Relaxed structures: Fm-3m BaF2(110) on P63/mmc GaS(0001)

4 cells of BaF2(110) on 10 of GaS(0001), with [001] along [1-100]; the film is strained by +2.8% and +0.7% in the plane and −1.3% along its normal. The learned potential PET-MAD placed the film on the substrate, for up to three pairs of terminations. DFT then relaxed up to 6 Å on each side of the interface, with the rest of the substrate held and the rest of the film rigid, and the same atoms of each slab alone.

The interface (36 Ba, 72 F, 60 Ga and 60 S atoms), relaxed in r2SCAN+rVV10:
228
Lattice="0 6.198 0 -17.892 0 0 0 0 53.76" pbc="T T F"
S -14.313 2.069 6.724
S -10.735 2.069 6.724
S -7.157 2.069 6.724
S -3.578 2.069 6.724
S 0 2.069 6.724
S -16.103 5.168 6.724
S -12.524 5.168 6.724
S -8.946 5.168 6.724
S -5.367 5.168 6.724
S -1.789 5.168 6.724
Ga -16.103 1.036 7.805
Ga -12.524 1.036 7.805
Ga -8.946 1.036 7.805
Ga -5.368 1.036 7.805
Ga -1.789 1.036 7.805
Ga -14.314 4.135 7.805
Ga -10.735 4.135 7.805
Ga -7.157 4.135 7.805
Ga -3.579 4.135 7.805
Ga 0 4.135 7.805
Ga -16.101 1.032 10.25
Ga -12.522 1.032 10.25
Ga -8.944 1.032 10.25
Ga -5.366 1.032 10.25
Ga -1.787 1.032 10.25
Ga -17.89 4.131 10.25
Ga -14.312 4.131 10.25
Ga -10.733 4.131 10.25
Ga -7.155 4.131 10.25
Ga -3.576 4.131 10.25
S -14.314 2.066 11.327
S -10.735 2.066 11.327
S -7.157 2.066 11.327
S -3.578 2.066 11.327
S 0 2.066 11.327
S -16.103 5.165 11.327
S -12.524 5.165 11.327
S -8.946 5.165 11.327
S -5.368 5.165 11.327
S -1.789 5.165 11.327
S -16.103 1.033 14.478
S -12.524 1.033 14.478
S -8.946 1.033 14.478
S -5.368 1.033 14.478
S -1.789 1.033 14.478
S -14.314 4.132 14.478
S -10.735 4.132 14.478
S -7.157 4.132 14.478
S -3.578 4.132 14.478
S 0 4.132 14.478
Ga -14.314 2.066 15.551
Ga -10.735 2.066 15.551
Ga -7.157 2.066 15.551
Ga -3.578 2.066 15.551
Ga 0 2.066 15.551
Ga -16.103 5.165 15.551
Ga -12.524 5.165 15.551
Ga -8.946 5.165 15.551
Ga -5.368 5.165 15.551
Ga -1.789 5.165 15.551
Ga -14.314 2.066 17.988
Ga -10.735 2.066 17.988
Ga -7.157 2.066 17.988
Ga -3.578 2.066 17.988
Ga 0 2.066 17.988
Ga -16.103 5.165 17.988
Ga -12.524 5.165 17.988
Ga -8.946 5.165 17.988
Ga -5.368 5.165 17.988
Ga -1.789 5.165 17.988
S -16.103 1.033 19.062
S -12.524 1.033 19.062
S -8.946 1.033 19.062
S -5.368 1.033 19.062
S -1.789 1.033 19.062
S -14.314 4.132 19.062
S -10.735 4.132 19.062
S -7.157 4.132 19.062
S -3.578 4.132 19.062
S 0 4.132 19.062
S -14.314 2.066 22.213
S -10.735 2.066 22.213
S -7.157 2.066 22.213
S -3.578 2.066 22.213
S 0 2.066 22.213
S -16.103 5.165 22.213
S -12.524 5.165 22.213
S -8.946 5.165 22.213
S -5.368 5.165 22.213
S -1.789 5.165 22.213
Ga -16.103 1.029 23.279
Ga -12.528 1.029 23.281
Ga -8.948 1.029 23.279
Ga -5.366 1.029 23.279
Ga -1.786 1.029 23.281
Ga -14.313 4.136 23.299
Ga -10.734 4.136 23.289
Ga -7.157 4.137 23.282
Ga -3.579 4.136 23.289
Ga -0.001 4.136 23.299
Ga -16.103 1.019 25.712
Ga -12.539 1.008 25.716
Ga -8.953 0.99 25.712
Ga -5.36 0.99 25.712
Ga -1.775 1.008 25.716
Ga -14.311 4.146 25.748
Ga -0.003 4.146 25.748
Ga -10.729 4.164 25.727
Ga -7.156 4.174 25.714
Ga -3.584 4.163 25.727
S -10.737 2.066 26.745
S -7.157 2.067 26.719
S -3.576 2.066 26.746
S -17.887 2.065 26.789
S -14.318 2.064 26.789
S -16.103 5.169 26.83
S -12.517 5.165 26.833
S -8.94 5.162 26.834
S -5.372 5.162 26.834
S -1.797 5.166 26.833
F -13.864 0.725 29.93
F -9.392 0.733 29.937
F -4.918 0.733 29.937
F -0.446 0.725 29.93
F -13.869 3.582 29.917
F -9.396 3.576 29.938
F -4.913 3.576 29.938
F -0.441 3.582 29.917
Ba -16.101 2.152 29.985
Ba -11.639 2.155 30.029
Ba -2.671 2.155 30.029
Ba -7.155 2.156 30.064
Ba -13.872 5.252 31.944
Ba -0.438 5.252 31.944
F -16.101 0.591 32.017
F -11.633 0.581 32.041
F -2.676 0.581 32.041
F -16.101 3.714 32.016
F -11.635 3.729 32.041
F -2.675 3.729 32.041
Ba -9.398 5.255 31.954
Ba -4.912 5.255 31.954
F -7.155 0.572 32.06
F -7.155 3.741 32.06
F -13.868 0.625 34.16
F -9.395 0.629 34.166
F -4.915 0.629 34.166
F -0.441 0.625 34.16
Ba -16.101 2.153 34.183
Ba -11.632 2.154 34.193
Ba -7.155 2.155 34.2
Ba -2.678 2.154 34.193
F -13.869 3.682 34.161
F -9.395 3.68 34.165
F -4.914 3.68 34.165
F -0.441 3.682 34.161
F -16.101 0.583 36.317
F -11.628 0.583 36.317
F -7.155 0.583 36.317
F -2.682 0.583 36.317
F -16.101 3.726 36.317
F -11.628 3.726 36.317
F -7.155 3.726 36.317
F -2.682 3.726 36.317
Ba -13.864 5.253 36.317
Ba -9.391 5.253 36.317
Ba -4.918 5.253 36.317
Ba -0.445 5.253 36.317
F -13.864 0.627 38.465
F -9.391 0.627 38.465
F -4.918 0.627 38.465
F -0.445 0.627 38.465
Ba -16.101 2.154 38.465
Ba -11.627 2.154 38.465
Ba -7.154 2.154 38.465
Ba -2.682 2.154 38.465
F -13.864 3.682 38.465
F -9.391 3.682 38.465
F -4.918 3.682 38.465
F -0.445 3.682 38.465
F -16.101 0.583 40.612
F -11.628 0.583 40.612
F -7.155 0.583 40.612
F -2.682 0.583 40.612
F -16.101 3.726 40.612
F -11.628 3.726 40.612
F -7.155 3.726 40.612
F -2.682 3.726 40.612
Ba -13.864 5.253 40.612
Ba -9.391 5.253 40.612
Ba -4.918 5.253 40.612
Ba -0.445 5.253 40.612
Ba -16.102 2.155 42.747
Ba -11.63 2.155 42.747
Ba -7.157 2.155 42.747
Ba -2.684 2.155 42.747
F -13.863 0.623 42.78
F -9.39 0.623 42.78
F -4.917 0.623 42.78
F -0.444 0.623 42.78
F -13.865 3.686 42.78
F -9.392 3.686 42.78
F -4.919 3.686 42.78
F -0.446 3.686 42.78
F -16.102 0.594 44.918
F -11.629 0.594 44.918
F -7.156 0.594 44.918
F -2.683 0.594 44.918
F -16.1 3.716 44.916
F -11.627 3.716 44.916
F -7.154 3.716 44.916
F -2.681 3.716 44.916
Ba -13.867 5.255 44.999
Ba -9.394 5.255 44.999
Ba -4.921 5.255 44.999
Ba -0.448 5.255 44.999
Ba -16.103 2.155 46.934
Ba -11.63 2.155 46.934
Ba -7.157 2.155 46.934
Ba -2.684 2.155 46.934
F -13.863 0.748 47.014
F -9.389 0.748 47.014
F -4.917 0.748 47.014
F -0.444 0.748 47.014
F -13.864 3.559 47.003
F -9.391 3.559 47.003
F -4.918 3.559 47.003
F -0.445 3.559 47.003

The strained slab of Fm-3m BaF2(110) alone (36 Ba and 72 F atoms), relaxed in r2SCAN+rVV10:
108
Lattice="0 6.198 0 -17.892 0 0 0 0 30.24" pbc="T T F"
F -13.861 0.744 6.569
F -9.388 0.746 6.571
F -4.916 0.746 6.57
F -0.442 0.747 6.571
Ba -16.101 2.153 6.65
Ba -7.157 2.154 6.65
F -13.862 3.56 6.579
F -9.392 3.56 6.581
F -4.917 3.559 6.58
F -0.444 3.558 6.581
Ba -11.629 2.153 6.65
Ba -2.683 2.154 6.651
Ba -13.866 5.253 8.584
Ba -9.393 5.253 8.586
Ba -4.92 5.254 8.582
Ba -0.447 5.253 8.584
F -16.101 0.592 8.669
F -11.628 0.592 8.668
F -7.154 0.592 8.67
F -2.682 0.592 8.669
F -16.099 3.716 8.669
F -11.626 3.716 8.67
F -7.153 3.717 8.671
F -2.679 3.717 8.67
F -13.861 0.622 10.808
F -9.389 0.623 10.809
F -4.916 0.622 10.809
F -0.443 0.622 10.808
Ba -16.1 2.154 10.841
Ba -11.627 2.153 10.841
Ba -7.152 2.153 10.841
Ba -2.682 2.153 10.841
F -13.864 3.685 10.808
F -9.391 3.685 10.808
F -4.918 3.685 10.809
F -0.445 3.685 10.809
F -16.099 0.581 12.975
F -11.626 0.581 12.975
F -7.153 0.581 12.975
F -2.68 0.581 12.975
F -16.099 3.724 12.975
F -11.626 3.724 12.975
F -7.153 3.724 12.975
F -2.68 3.724 12.975
Ba -13.862 5.252 12.975
Ba -9.389 5.252 12.975
Ba -4.916 5.252 12.975
Ba -0.443 5.252 12.975
F -13.862 0.625 15.122
F -9.389 0.625 15.122
F -4.916 0.625 15.122
F -0.443 0.625 15.122
Ba -16.099 2.153 15.122
Ba -11.626 2.153 15.122
Ba -7.153 2.153 15.122
Ba -2.68 2.153 15.122
F -13.862 3.68 15.122
F -9.389 3.68 15.122
F -4.916 3.68 15.122
F -0.443 3.68 15.122
F -16.099 0.581 17.269
F -11.626 0.581 17.269
F -7.153 0.581 17.269
F -2.68 0.581 17.269
F -16.099 3.724 17.269
F -11.626 3.724 17.269
F -7.153 3.724 17.269
F -2.68 3.724 17.269
Ba -13.862 5.252 17.27
Ba -9.389 5.252 17.27
Ba -4.916 5.252 17.27
Ba -0.443 5.252 17.27
F -13.861 0.622 19.438
F -9.389 0.622 19.438
F -4.915 0.622 19.438
F -0.443 0.622 19.438
Ba -16.101 2.153 19.404
Ba -11.628 2.153 19.404
Ba -7.155 2.153 19.404
Ba -2.682 2.153 19.404
F -13.863 3.684 19.437
F -9.39 3.684 19.437
F -4.917 3.684 19.437
F -0.444 3.684 19.437
F -16.1 0.593 21.575
F -11.627 0.593 21.575
F -7.154 0.593 21.575
F -2.681 0.593 21.575
F -16.098 3.715 21.573
F -11.625 3.715 21.573
F -7.152 3.715 21.573
F -2.679 3.715 21.573
Ba -13.865 5.254 21.657
Ba -9.392 5.254 21.657
Ba -4.919 5.254 21.657
Ba -0.446 5.254 21.657
Ba -16.101 2.153 23.592
Ba -11.628 2.153 23.592
Ba -7.155 2.153 23.592
Ba -2.682 2.153 23.592
F -13.861 0.746 23.671
F -9.388 0.746 23.671
F -4.915 0.746 23.671
F -0.442 0.746 23.671
F -13.862 3.558 23.66
F -9.389 3.558 23.66
F -4.916 3.558 23.66
F -0.443 3.558 23.66
